Relaxed surfaces of TiSbNi (F-43m)

Miller indices refer to the conventional cell with roughly a = 5.9 Å. A slab's termination, or an adsorbate's site, needn't be the most stable one. Unless it was free, the lattice is the bulk crystal's, which may come from another functional.

A (111) slab (4 Ni, 4 Sb and 4 Ti atoms, net moment 1 μB), relaxed in r2SCAN+rVV10 with the first 6 atoms held:
12
Lattice="4.1661 0 0 -2.083 3.6079 0 0 0 26.6056" pbc="T T F"
Sb 0 0 10.752
Ni 2.083 1.203 11.602
Ti 0 2.405 12.452
Sb 2.083 1.203 14.153
Ni 0 2.405 15.004
Ti 0 0 15.854
Sb 0 2.405 7.282
Ni 0 0 8.278
Ti 2.083 1.203 8.982
Sb 0 2.405 17.589
Ni 0 0 18.369
Ti 2.083 1.203 19.217

A (110) slab (10 Ni, 10 Sb and 10 Ti atoms), relaxed in r2SCAN+rVV10:
30
Lattice="7.2159 0 0 2.4053 6.8032 0 0 0 23.0322" pbc="T T F"
Sb 2.477 1.752 7.168
Sb 7.288 5.153 7.168
Ti 0.048 0.034 7.425
Ti 4.859 3.436 7.425
Ni 7.25 2.575 7.524
Ni 4.845 5.977 7.524
Sb 5.97 1.67 9.426
Ti 8.398 3.387 9.388
Sb 3.565 5.072 9.426
Ti 5.993 6.789 9.388
Ni 3.57 2.525 9.468
Ni 8.381 5.926 9.468
Sb 2.364 1.672 11.516
Ni 7.176 2.523 11.516
Ti 4.786 3.384 11.516
Sb 7.175 5.073 11.516
Ni 4.771 5.924 11.516
Ti 9.597 6.786 11.516
Sb 5.97 1.67 13.606
Ni 3.57 2.525 13.564
Ti 8.398 3.387 13.644
Sb 3.565 5.072 13.606
Ni 8.381 5.926 13.564
Ti 5.993 6.789 13.644
Ni 7.25 2.575 15.508
Ni 4.845 5.977 15.508
Ti 0.048 0.034 15.607
Ti 4.859 3.436 15.607
Sb 2.477 1.752 15.864
Sb 7.288 5.153 15.864

A (331) slab (8 Ni, 8 Sb and 8 Ti atoms, net moment 0.8 μB), relaxed in r2SCAN+rVV10 with the first 10 atoms held:
24
Lattice="4.1661 0 0 2.083 9.0798 0 0 0 24.8374" pbc="T T F"
Ni 2.083 6.212 10.391
Sb 4.166 4.779 10.729
Ti 4.166 1.912 11.405
Ni 2.083 0.478 11.743
Sb 2.083 8.124 12.081
Ti 2.083 5.257 12.757
Ni 4.166 3.823 13.095
Sb 2.083 2.389 13.432
Ti 4.166 8.602 14.108
Ni 2.083 7.168 14.446
Ti 4.166 0.809 7.641
Sb 2.083 7.044 7.853
Ni 4.166 8.601 7.881
Ti 2.083 4.35 8.731
Ni 4.166 2.926 9.018
Sb 2.083 1.504 9.379
Ti 4.166 7.629 10.037
Sb 4.166 5.742 14.748
Ti 4.166 2.749 15.508
Ni 2.083 1.375 15.745
Sb 2.083 8.965 16.311
Ti 2.083 6.092 16.716
Ni 4.166 4.692 16.928
Sb 2.083 3.305 17.567

A (100) slab (16 Ni, 16 Sb and 16 Ti atoms), relaxed in r2SCAN+rVV10:
48
Lattice="8.3322 0 0 0 8.3322 0 0 0 26.4835" pbc="T T F"
Ni 0 2.081 7.765
Ni 4.166 6.247 7.765
Sb 2.259 2.082 8.627
Sb 6.074 2.082 8.627
Sb 1.908 6.248 8.627
Sb 6.425 6.248 8.627
Ti 0 0.033 8.958
Ti 0 4.131 8.957
Ti 4.166 4.199 8.958
Ti 4.166 8.297 8.957
Ni 2.083 0 10.334
Ni 6.249 0 10.334
Ni 2.083 4.166 10.334
Ni 6.249 4.166 10.334
Ti 2.089 2.083 11.682
Ti 6.243 2.083 11.682
Ti 2.077 6.249 11.682
Ti 6.255 6.249 11.682
Sb 0 0.002 11.824
Sb 0 4.164 11.824
Sb 4.166 4.168 11.824
Sb 4.166 8.33 11.824
Ni 0 2.083 13.239
Ni 4.166 6.249 13.239
Ni 4.166 2.083 13.252
Ni 0 6.249 13.252
Sb 2.082 2.083 14.662
Sb 6.25 2.083 14.662
Sb 2.084 6.25 14.662
Sb 6.248 6.25 14.662
Ti 4.166 0.002 14.802
Ti 0 4.168 14.802
Ti 4.166 4.165 14.803
Ti 0 8.331 14.803
Ni 2.083 0 16.149
Ni 6.249 0 16.149
Ni 2.083 4.167 16.149
Ni 6.249 4.167 16.149
Ti 2.109 2.083 17.532
Ti 6.223 2.083 17.532
Ti 2.057 6.249 17.532
Ti 6.275 6.249 17.532
Sb 0 0.171 17.853
Sb 0 3.996 17.853
Sb 4.166 4.337 17.853
Sb 4.166 8.162 17.853
Ni 4.166 2.083 18.719
Ni 0 6.249 18.719
